Relaxed structures from a DFT study of these cases:
- an O vacancy with added H near the interface of amorphous HfO2 on amorphous InGa3Zn2O8
- an O vacancy near the interface of amorphous HfO2 on amorphous InGa3Zn2O8

They can include metastable forms and reference structures, such as a clean host or a free molecule. Learned potentials proposed many of the starting structures, and made any amorphous part.

A periodic cell (Ga30HHf40In10O159Zn20, charge +1), relaxed in r2SCAN:
260
Lattice="11 0 0 0 11 0 0 0 25.96" pbc="T T T"
O 8.16 1.597 0.009
O 6.127 8.356 0.086
Ga 0.87 4.829 0.152
O 0.618 1.364 0.424
Ga 1.765 9.385 0.58
O 4.474 5.731 0.713
O 0.492 8.072 0.811
O 10.238 5.84 0.875
O 3.399 8.509 0.868
Zn 4.777 1.792 1.051
In 9.778 2.5 1.153
O 7.724 9.952 1.181
O 1.82 5.528 1.627
Zn 7.338 0.837 1.706
O 7.168 5.897 1.687
In 9.778 9.819 1.842
Zn 7.024 7.998 1.863
Zn 5.682 4.6 2.021
Ga 4.559 9.912 2.007
O 1.008 10.382 1.958
Ga 1.395 1.31 2.169
O 3.151 2.026 2.163
O 6.15 2.679 2.156
Ga 0.511 6.777 2.241
O 0.59 3.067 2.4
O 8.992 7.803 2.356
O 9.313 0.865 2.478
Ga 8.866 5.644 2.541
In 3.468 6.813 2.488
O 8.872 3.762 2.572
Zn 2.645 3.867 2.688
O 5.209 8.126 2.868
O 5.875 0.115 3.023
O 1.706 7.881 3.12
O 4.233 4.946 3.361
O 3.365 10.22 3.41
O 10.583 5.822 3.523
Zn 7.49 2.903 3.601
Zn 4.104 1.037 3.721
Ga 1.532 9.685 3.733
Ga 0.17 4.105 3.911
O 10.299 9.655 3.995
O 1.174 0.773 4.074
O 8.171 6.063 4.302
In 10.085 0.809 4.525
O 1.91 4.313 4.545
In 9.066 7.962 4.513
Ga 6.785 10.663 4.534
Ga 5.44 7.904 4.721
O 7.105 8.886 4.702
O 3.458 6.927 4.876
O 8.047 0.984 4.993
O 10.254 2.985 5.04
O 6.598 3.564 5.117
Ga 3.483 5.075 5.166
O 3.684 1.995 5.266
Ga 7.206 5.199 5.561
O 1.641 9.339 5.586
O 5.875 6.439 5.713
O 5.876 0.257 6.016
In 1.915 1.257 6.033
Ga 2.765 8.04 6.149
Zn 5.063 2.906 6.194
O 4.579 8.705 6.355
O 9.755 7.909 6.468
O 10.835 0.341 6.569
Zn 0.028 9.332 6.682
Ga 7.471 1.131 6.806
Ga 10.446 3.407 6.816
O 4.072 4.54 6.844
Ga 4.748 10.386 7.144
O 1.071 2.68 7.313
O 7.935 5.202 7.28
O 10.536 5.16 7.291
O 3.037 0.025 7.405
Zn 5.666 7.232 7.419
O 6.314 2.342 7.594
O 9.1 2.32 7.59
Ga 9.124 6.623 7.629
O 2.031 7.446 7.721
O 8.323 10.761 7.806
Ga 9.944 0.625 8.228
O 7.412 7.653 8.232
Zn 0.932 5.885 8.281
O 5.783 10.406 8.648
In 7.697 3.618 8.686
O 0.388 9.829 8.666
Ga 4.206 4.67 8.782
O 4.55 6.658 8.886
Ga 7.455 9.421 8.869
Ga 2.196 10.341 8.905
Zn 1.768 2.665 9.027
O 3.769 2.872 9.149
Zn 5.464 1.554 9.197
O 10.206 6.902 9.221
Ga 2.857 7.395 9.458
O 6.011 4.622 9.601
O 2.372 5.468 9.602
O 3.465 9.182 9.569
O 1.944 0.78 9.976
Ga 10.721 8.69 10.018
O 9.922 1.011 10.059
O 7.188 2.046 10.089
O 8.95 9.331 10.141
In 6.329 6.642 10.194
O 8.871 4.161 10.451
O 6.43 8.825 10.496
O 1.343 7.839 10.607
Ga 9.561 5.872 10.687
Ga 4.875 9.898 10.664
O 4.845 0.721 10.801
O 1.136 3.146 10.769
Ga 8.311 0.923 11.015
Zn 0.499 0.439 11.162
In 3.306 2 11.213
O 8.152 6.856 11.2
Ga 1.848 4.811 11.412
Zn 7.22 3.466 11.545
O 3.543 4.024 11.696
O 10.975 5.319 11.701
Ga 7.956 8.798 11.697
O 5.066 6.684 11.863
O 0.084 9.597 11.868
In 10.267 3.137 12.016
O 7.699 10.673 12.216
O 4.505 9.371 12.375
O 8.34 2.097 12.509
Ga 4.743 5.06 12.522
Ga 1.131 8.035 12.499
O 10.962 1.284 12.833
O 2.106 6.317 12.825
O 2.791 0.931 12.923
O 6.259 4.142 12.979
Zn 5.678 8.063 13.172
O 1.282 3.712 13.342
O 10.584 7.396 13.419
O 7.58 8.245 13.394
Zn 10.351 10.398 13.466
Zn 3.442 10.215 13.618
O 9.707 4.175 13.832
Hf 0.244 5.503 13.877
Hf 7.411 0.802 14.074
Hf 1.547 1.931 14.101
O 2.101 8.607 14.065
O 4.303 5.224 14.373
Zn 8.918 7.439 14.519
O 5.716 2.017 14.69
Hf 3.177 6.902 14.698
O 8.907 10.659 14.738
Hf 5.752 4.005 15.031
O 4.916 7.925 14.958
O 0.518 10.778 15.054
O 6.11 10.604 15.242
O 8.457 2.12 15.348
O 1.663 5.649 15.367
O 3.02 2.414 15.503
O 3.285 10.561 15.519
O 7.345 5.04 15.618
O 10.081 5.924 15.636
O 0.385 2.182 15.766
Hf 9.147 4.057 15.829
Hf 9.932 0.827 16.103
Hf 4.597 0.961 16.091
Hf 1.565 9.442 16.135
O 7.948 7.827 16.154
Hf 6.172 8.846 16.377
O 2.701 7.651 16.592
O 10.994 8.09 16.695
O 5.404 3.956 17.021
O 10.959 4.092 17.087
Hf 0.687 6.186 17.071
Hf 1.826 2.957 17.155
O 10.129 10.363 17.498
O 5.976 1.224 17.571
O 5.488 7.194 17.552
Hf 9.14 8.471 17.711
O 8.444 4.26 17.768
Hf 6.856 5.627 17.777
O 7.507 9.691 17.842
O 3.51 1.844 17.883
O 9.529 1.819 17.891
O 4.941 9.735 17.856
O 2.156 10.04 17.902
O 2.191 4.795 18.004
Hf 3.693 8.076 18.404
O 1.062 1.736 18.579
O 8.252 6.831 18.686
Hf 5.293 2.83 18.763
Hf 10.052 3.635 18.922
O 10.756 5.745 18.92
O 1.659 7.493 18.975
Hf 6.413 10.922 19.137
Hf 10.084 0.398 19.243
Hf 2.713 0.456 19.299
O 6.085 4.757 19.407
O 10.139 8.415 19.524
O 3.833 6.422 19.629
O 6.927 2.098 19.79
Hf 1.789 5.596 19.893
O 4.666 0.91 19.969
O 3.306 9.399 20.073
O 8.348 10.792 20.085
O 0.789 10.776 20.196
O 0.764 3.856 20.312
O 4.191 3.399 20.407
O 8.923 4.526 20.394
Hf 9.47 6.519 20.442
O 9.869 2.054 20.468
Hf 0.975 8.755 20.475
O 6.112 9.688 20.794
O 2.427 1.52 21.139
Hf 4.748 5.28 21.11
Hf 7.614 3.217 21.285
O 0.403 6.768 21.27
O 8.022 7.658 21.298
Hf 0.621 2.217 21.473
O 2.672 5.558 21.715
Hf 8.028 9.596 21.727
Hf 4.426 8.984 21.832
O 5.261 7.109 21.945
O 10.233 9.426 21.883
Hf 4.261 2.003 21.973
O 6.652 4.878 21.968
O 2.306 8.414 22.088
O 4.312 10.925 22.527
O 6.266 2.097 22.572
O 9.113 5.854 22.694
O 8.735 2.766 22.939
O 4.269 3.94 22.881
Hf 7.143 6.684 22.928
Hf 1.656 6.753 23.023
O 0.574 3.407 23.076
O 0.408 0.894 23.221
O 6.812 8.758 23.264
O 8.601 10.554 23.503
Hf 9.791 4.3 23.742
Hf 10.624 10.117 23.672
O 3.189 1.68 23.969
O 0.417 8.229 23.965
O 4.14 8.863 23.985
O 3.077 6.28 24.38
Hf 7.17 2.424 24.469
O 0.314 5.777 24.462
O 5.783 5.997 24.452
Hf 3.888 10.809 24.452
Hf 1.288 2.102 24.674
Hf 4.127 4.45 24.765
O 6.066 0.093 24.878
O 8.044 4.231 24.87
O 8.266 7.324 24.855
O 1.974 10.414 25.038
Hf 7.619 9.458 25.073
O 5.434 3.002 25.412
Hf 4.515 7.43 25.374
Hf 10.238 7.353 25.354
O 10.667 3.481 25.473
O 2.326 3.771 25.451
O 9.715 9.458 25.512
H 5.872 0.162 25.843
Zn 7.251 5.731 25.775

A periodic cell (Ga30HHf40In10O159Zn20, charge +1), relaxed in r2SCAN:
260
Lattice="11 0 0 0 11 0 0 0 25.96" pbc="T T T"
O 6.206 8.287 0.037
Ga 0.914 4.776 0.227
O 3.108 7.909 0.254
O 4.632 5.722 0.41
O 0.561 1.272 0.485
Ga 2.013 9.42 0.734
O 10.423 5.889 0.967
O 0.356 8.339 0.961
In 9.736 2.397 1.086
Zn 5 2.304 1.191
O 7.737 9.889 1.339
O 1.944 5.534 1.606
Zn 7.382 0.793 1.75
O 7.205 5.718 1.847
Zn 7.006 7.884 1.818
In 9.808 9.721 1.882
O 3.346 1.937 2.137
In 3.735 6.616 2.116
O 1.289 10.414 2.148
Ga 1.485 1.308 2.173
O 6.6 2.614 2.217
Ga 4.505 9.826 2.156
Ga 0.723 6.858 2.263
O 0.805 3.083 2.365
O 8.922 7.712 2.363
O 9.396 0.862 2.515
Ga 9.024 5.724 2.544
O 9.23 3.807 2.636
Zn 2.683 3.783 2.772
O 5.216 7.985 2.824
Zn 6.112 4.431 2.878
O 2.111 7.955 2.853
O 5.847 0.124 2.95
O 4.263 4.874 3.367
O 10.776 5.934 3.547
Zn 4.188 1.01 3.782
Zn 8.055 2.767 3.824
Ga 0.121 4.106 3.805
Ga 1.869 9.628 3.79
O 3.67 10.1 3.904
O 10.151 9.633 4
O 1.284 0.837 4.146
O 8.389 5.994 4.385
Ga 6.769 10.673 4.465
In 10.192 0.706 4.558
O 1.871 4.226 4.604
In 8.954 7.991 4.552
Ga 5.274 7.909 4.705
O 6.991 8.893 4.676
O 6.635 3.721 4.824
O 8.08 0.994 4.968
O 10.198 2.992 5.003
O 3.441 6.895 4.951
O 3.785 2.152 5.201
Ga 3.408 5.064 5.175
O 1.52 9.129 5.531
Ga 7.265 5.265 5.574
O 5.938 6.494 5.669
O 5.879 0.277 5.961
In 2.012 1.464 6.011
Zn 5.185 3.025 6.113
Ga 2.732 7.981 6.224
O 4.535 8.677 6.418
O 9.665 7.96 6.51
O 10.869 0.353 6.59
Zn 10.99 9.336 6.694
Ga 7.467 1.087 6.797
Ga 10.435 3.44 6.781
O 4.131 4.574 6.83
Ga 4.731 10.397 7.081
O 3.01 0.046 7.319
O 1.08 2.774 7.304
O 7.909 5.207 7.301
O 10.5 5.18 7.315
Zn 5.646 7.219 7.396
O 6.364 2.392 7.507
O 9.121 2.332 7.579
Ga 9.104 6.642 7.652
O 1.971 7.452 7.787
O 8.337 10.754 7.785
Ga 9.952 0.636 8.226
Zn 0.888 5.881 8.344
O 7.374 7.651 8.254
O 5.785 10.474 8.576
In 7.721 3.616 8.688
O 0.375 9.848 8.667
Ga 4.212 4.676 8.776
Ga 2.186 10.373 8.849
O 4.527 6.656 8.879
Ga 7.429 9.437 8.854
Zn 1.744 2.694 9.034
Zn 5.451 1.569 9.137
O 3.766 2.877 9.122
O 10.186 6.923 9.243
Ga 2.844 7.408 9.484
O 3.455 9.213 9.531
O 6.012 4.622 9.604
O 2.354 5.473 9.623
O 1.935 0.802 9.938
O 7.172 2.037 10.046
Ga 10.709 8.721 10.027
O 9.91 1.028 10.054
O 8.925 9.35 10.13
In 6.311 6.663 10.173
O 8.854 4.178 10.457
O 6.398 8.87 10.469
O 1.337 7.87 10.619
Ga 9.533 5.896 10.707
Ga 4.838 9.923 10.661
O 4.84 0.743 10.767
O 1.116 3.151 10.774
Ga 8.295 0.935 11.006
Zn 0.502 0.469 11.154
In 3.302 2.011 11.199
O 8.118 6.879 11.197
Ga 1.828 4.816 11.425
Zn 7.169 3.473 11.512
O 3.526 4.032 11.691
O 10.961 5.338 11.694
Ga 7.926 8.823 11.683
O 5.033 6.719 11.833
O 0.062 9.632 11.857
In 10.233 3.157 12.009
O 7.689 10.692 12.215
O 4.477 9.398 12.368
O 8.299 2.121 12.489
Ga 4.715 5.096 12.5
Ga 1.113 8.068 12.499
O 10.933 1.309 12.822
O 2.086 6.34 12.829
O 2.753 0.944 12.901
O 6.224 4.166 12.948
Zn 5.651 8.084 13.164
O 1.259 3.738 13.339
O 10.559 7.425 13.396
O 7.551 8.266 13.377
Zn 10.312 10.429 13.456
Zn 3.425 10.241 13.623
O 9.681 4.214 13.801
Hf 0.224 5.537 13.869
Hf 7.389 0.827 14.075
Hf 1.52 1.953 14.092
O 2.083 8.64 14.054
O 4.279 5.265 14.351
Zn 8.888 7.469 14.509
O 5.698 2.041 14.665
Hf 3.15 6.935 14.695
O 8.879 10.685 14.749
O 4.883 7.969 14.945
Hf 5.72 4.034 15.001
O 0.473 10.792 15.047
O 8.444 2.15 15.338
O 6.083 10.637 15.256
O 1.638 5.678 15.371
O 3.002 2.461 15.473
O 3.267 10.604 15.519
O 7.302 5.086 15.572
O 10.047 5.974 15.611
O 0.374 2.182 15.769
Hf 9.105 4.108 15.793
Hf 9.9 0.852 16.121
Hf 4.565 1.021 16.082
O 7.907 7.893 16.131
Hf 1.535 9.481 16.128
Hf 6.131 8.878 16.386
O 2.67 7.691 16.587
O 10.96 8.131 16.69
O 5.378 3.93 16.981
O 10.933 4.13 17.045
Hf 1.801 3.01 17.131
Hf 0.661 6.235 17.069
O 5.434 7.197 17.516
O 10.052 10.392 17.527
O 5.914 1.216 17.593
O 8.407 4.267 17.702
Hf 9.094 8.502 17.706
Hf 6.819 5.642 17.755
O 9.459 1.816 17.92
O 3.455 1.885 17.868
O 4.895 9.725 17.913
O 7.443 9.703 17.884
O 2.05 10.155 17.874
O 2.179 4.835 18.024
Hf 3.666 8.091 18.404
O 1.001 1.856 18.581
O 8.216 6.844 18.644
Hf 5.242 2.871 18.765
Hf 10.026 3.623 18.881
O 10.732 5.748 18.897
O 1.629 7.485 18.942
Hf 6.314 10.929 19.17
Hf 9.944 0.387 19.299
Hf 2.587 0.541 19.302
O 5.976 4.824 19.348
O 10.1 8.433 19.514
O 6.856 2.114 19.797
O 3.866 6.613 19.777
Hf 1.734 5.587 19.908
O 4.57 0.95 19.962
O 3.139 9.456 20.043
O 8.81 4.506 20.231
O 0.671 10.796 20.204
O 8.23 10.777 20.153
O 4.117 3.48 20.377
O 0.651 3.898 20.373
Hf 9.43 6.478 20.398
Hf 0.948 8.758 20.429
O 9.763 2.069 20.515
O 6.014 9.646 20.873
O 2.308 1.616 21.141
Hf 4.751 5.329 21.162
O 0.375 6.805 21.233
Hf 7.663 3.172 21.292
O 7.967 7.603 21.288
Hf 0.504 2.277 21.566
O 2.61 5.545 21.709
Hf 4.259 8.989 21.794
Hf 7.909 9.547 21.795
Hf 4.199 2.05 21.919
O 6.68 4.864 21.872
O 10.044 9.406 21.924
O 2.221 8.415 22.097
O 5.177 7.126 22.264
O 4.157 10.962 22.421
O 6.228 2.069 22.539
O 9.214 5.649 22.451
O 4.294 3.977 22.831
O 8.707 2.799 23.008
Hf 7.362 6.521 22.954
Hf 1.583 6.725 23.015
O 0.481 3.378 23.203
O 0.368 0.816 23.304
O 8.4 10.755 23.466
O 7.137 8.539 23.558
Hf 10.413 10.104 23.679
O 3.192 1.785 23.918
O 4.229 9.003 23.901
Hf 9.668 4.367 23.966
O 0.38 8.27 24.022
O 3.13 6.241 24.246
O 5.984 5.736 24.341
Hf 7.178 2.12 24.425
Hf 3.993 10.938 24.404
O 0.365 5.781 24.525
Hf 1.285 2.029 24.725
Hf 4.116 4.369 24.756
O 8.582 6.368 24.767
Hf 4.852 7.347 24.846
O 5.937 0.269 24.962
O 8.076 3.807 25.184
Hf 7.411 9.839 25.224
O 2.219 10.593 25.278
O 5.471 2.956 25.405
Hf 10.223 7.337 25.421
O 9.434 9.291 25.38
O 2.345 3.707 25.516
O 10.716 3.456 25.564
H 2.584 7.234 25.738
O 8.258 1.171 25.881
Zn 7.067 5.277 25.956

A periodic cell (Ga30HHf40In10O159Zn20, charge +1), relaxed in r2SCAN:
260
Lattice="11 0 0 0 11 0 0 0 25.96" pbc="T T T"
O 8.179 1.352 0.041
O 6.228 8.317 -0.002
Ga 0.893 4.852 0.114
O 0.626 1.316 0.454
Ga 1.828 9.378 0.594
O 4.515 5.689 0.685
O 3.272 8.237 0.722
Zn 4.847 1.861 0.845
O 10.317 5.896 0.9
O 0.289 8.31 0.922
In 9.819 2.4 1.131
O 7.711 9.86 1.318
O 1.829 5.55 1.602
O 7.194 5.85 1.677
Zn 7.402 0.743 1.776
Zn 7.002 7.937 1.821
In 9.785 9.708 1.857
Zn 5.671 4.664 2.032
O 1.308 10.406 2.049
O 3.259 2.071 2.062
Ga 4.631 10.104 2.125
Ga 1.518 1.295 2.181
Ga 0.497 6.79 2.232
O 6.042 2.719 2.283
O 0.657 3.021 2.425
In 3.486 6.827 2.396
O 8.972 7.714 2.42
O 9.385 0.783 2.497
O 8.895 3.712 2.498
Ga 8.892 5.616 2.542
Zn 2.614 3.911 2.595
O 5.209 8.12 2.855
O 5.958 0.227 3.122
O 1.72 7.854 3.11
O 4.21 4.942 3.354
Zn 4.738 1.946 3.538
O 10.621 5.773 3.526
Zn 7.639 2.908 3.658
Ga 1.467 9.607 3.794
O 3.492 10.008 3.756
Ga 0.218 4.072 3.921
O 10.37 9.596 3.979
O 1.242 0.766 4.118
O 8.211 5.96 4.326
H 3.637 10.812 4.278
In 10.149 0.775 4.544
In 9.048 7.897 4.536
O 1.957 4.205 4.573
Ga 6.838 10.633 4.6
Ga 5.397 7.886 4.707
O 7.102 8.848 4.711
O 3.458 6.925 4.891
O 8.106 0.969 5.02
O 10.239 2.976 5.029
O 6.572 3.521 5.086
O 3.866 1.881 5.19
Ga 3.485 5.081 5.156
Ga 7.183 5.158 5.569
O 1.609 9.275 5.632
O 5.877 6.423 5.7
In 2.016 1.342 5.983
O 5.958 0.203 6.093
Ga 2.774 8.016 6.184
Zn 5.067 2.899 6.287
O 4.587 8.684 6.391
O 9.743 7.886 6.477
O 10.851 0.331 6.585
Zn 0.009 9.317 6.715
Ga 7.524 1.118 6.842
Ga 10.459 3.384 6.81
O 4.072 4.521 6.839
Ga 4.773 10.363 7.18
O 1.121 2.702 7.273
O 10.528 5.131 7.317
O 7.921 5.178 7.283
O 3.062 0.049 7.372
Zn 5.684 7.215 7.413
O 6.352 2.331 7.614
O 9.127 2.302 7.608
Ga 9.118 6.598 7.641
O 2.027 7.42 7.743
O 8.35 10.736 7.839
O 7.419 7.636 8.242
Ga 9.977 0.592 8.25
Zn 0.925 5.869 8.306
In 7.722 3.61 8.708
O 0.388 9.827 8.677
O 5.793 10.399 8.695
Ga 4.205 4.669 8.797
O 4.556 6.648 8.881
Ga 7.47 9.401 8.894
Ga 2.202 10.351 8.867
Zn 1.774 2.657 9.012
O 3.781 2.861 9.13
Zn 5.483 1.556 9.221
O 10.21 6.894 9.226
Ga 2.866 7.391 9.464
O 3.47 9.189 9.532
O 6.015 4.61 9.604
O 2.384 5.457 9.608
O 1.948 0.779 9.949
Ga 10.734 8.685 10.036
O 9.939 0.999 10.074
O 7.208 2.033 10.099
In 6.33 6.628 10.2
O 8.961 9.31 10.159
O 8.882 4.153 10.462
O 6.438 8.806 10.508
O 1.357 7.835 10.611
Ga 4.884 9.899 10.648
Ga 9.566 5.868 10.697
O 4.848 0.724 10.817
O 1.144 3.135 10.754
Ga 8.329 0.908 11.03
Zn 0.529 0.431 11.171
In 3.3 1.993 11.21
O 8.151 6.839 11.209
Ga 1.851 4.798 11.414
Zn 7.223 3.45 11.557
O 3.546 4.013 11.688
O 10.99 5.313 11.689
Ga 7.961 8.778 11.713
O 5.048 6.684 11.851
O 0.095 9.597 11.868
In 10.271 3.128 12.01
O 7.711 10.655 12.223
O 4.494 9.366 12.354
O 8.335 2.085 12.518
Ga 4.733 5.062 12.517
Ga 1.134 8.031 12.501
O 10.948 1.277 12.824
O 2.108 6.31 12.827
O 2.758 0.908 12.902
O 6.25 4.145 12.966
Zn 5.666 8.062 13.165
O 1.272 3.699 13.33
O 10.576 7.39 13.394
O 7.57 8.224 13.402
Zn 10.333 10.395 13.462
Zn 3.442 10.207 13.611
O 9.698 4.184 13.803
Hf 0.243 5.503 13.867
Hf 7.402 0.798 14.079
Hf 1.534 1.915 14.1
O 2.096 8.608 14.059
O 4.292 5.227 14.364
Zn 8.904 7.413 14.528
O 5.707 2.015 14.674
Hf 3.167 6.903 14.698
O 8.898 10.658 14.747
O 4.899 7.935 14.947
Hf 5.741 4.006 15.018
O 0.505 10.788 15.044
O 6.095 10.605 15.245
O 8.445 2.123 15.343
O 1.651 5.648 15.369
O 3.01 2.425 15.478
O 3.275 10.568 15.508
O 7.327 5.055 15.583
O 10.062 5.941 15.609
O 0.372 2.183 15.762
Hf 9.127 4.07 15.8
Hf 9.916 0.834 16.111
Hf 4.577 0.978 16.08
Hf 1.546 9.453 16.127
O 7.925 7.839 16.155
Hf 6.153 8.849 16.381
O 2.681 7.662 16.585
O 10.971 8.102 16.687
O 5.391 3.941 16.998
Hf 1.812 2.983 17.134
O 10.942 4.112 17.056
Hf 0.667 6.202 17.07
O 5.458 7.181 17.527
O 10.094 10.371 17.507
O 5.935 1.21 17.577
O 8.427 4.259 17.716
Hf 9.115 8.483 17.715
Hf 6.845 5.629 17.764
O 9.492 1.812 17.897
O 3.476 1.857 17.863
O 4.918 9.711 17.882
O 7.472 9.694 17.858
O 2.095 10.101 17.878
O 2.172 4.808 18.014
Hf 3.677 8.063 18.39
O 1.031 1.8 18.573
O 8.227 6.838 18.674
Hf 5.258 2.847 18.756
Hf 10.04 3.626 18.894
O 10.741 5.747 18.911
O 1.633 7.487 18.945
Hf 6.355 10.921 19.149
Hf 10.004 0.385 19.268
Hf 2.634 0.502 19.291
O 6.032 4.784 19.375
O 10.116 8.435 19.526
O 3.817 6.473 19.662
O 6.879 2.105 19.782
Hf 1.757 5.593 19.904
O 4.6 0.927 19.959
O 3.215 9.403 20.042
O 8.275 10.794 20.102
O 0.723 10.778 20.196
O 8.839 4.51 20.263
O 4.133 3.438 20.371
O 0.7 3.882 20.354
Hf 9.434 6.495 20.43
Hf 0.968 8.749 20.433
O 9.82 2.06 20.47
O 6.055 9.691 20.85
O 2.347 1.569 21.138
Hf 4.744 5.306 21.12
Hf 7.63 3.205 21.27
O 0.383 6.811 21.258
O 8.002 7.659 21.305
Hf 0.544 2.25 21.524
O 2.638 5.588 21.721
Hf 4.325 8.97 21.797
Hf 7.951 9.612 21.779
Hf 4.216 2.021 21.924
O 6.643 4.861 21.933
O 10.075 9.467 21.924
O 5.269 7.14 21.989
O 2.257 8.442 22.098
O 4.211 10.927 22.449
O 6.232 2.078 22.522
O 9.133 5.696 22.483
O 4.259 3.955 22.828
O 8.743 2.747 22.92
Hf 7.215 6.622 22.931
Hf 1.625 6.775 23.034
O 0.512 3.398 23.145
O 0.39 0.87 23.275
O 7.082 8.681 23.457
O 8.441 10.839 23.482
Hf 10.453 10.163 23.678
Hf 9.706 4.324 23.823
O 4.237 8.894 23.949
O 3.21 1.73 23.954
O 0.387 8.311 24.009
O 3.096 6.278 24.33
Hf 7.191 2.16 24.388
O 5.786 5.908 24.424
Hf 3.978 10.858 24.404
O 0.301 5.808 24.452
Hf 1.308 2.083 24.698
Hf 4.153 4.434 24.72
O 8.445 6.671 24.729
O 5.947 0.289 24.925
O 8.026 3.951 24.952
Hf 7.4 9.83 25.158
O 2.137 10.499 25.153
Hf 4.566 7.416 25.301
Hf 10.182 7.374 25.35
O 5.483 2.986 25.357
O 2.34 3.777 25.449
O 9.454 9.382 25.383
O 10.69 3.485 25.526
Zn 7.211 5.49 25.77
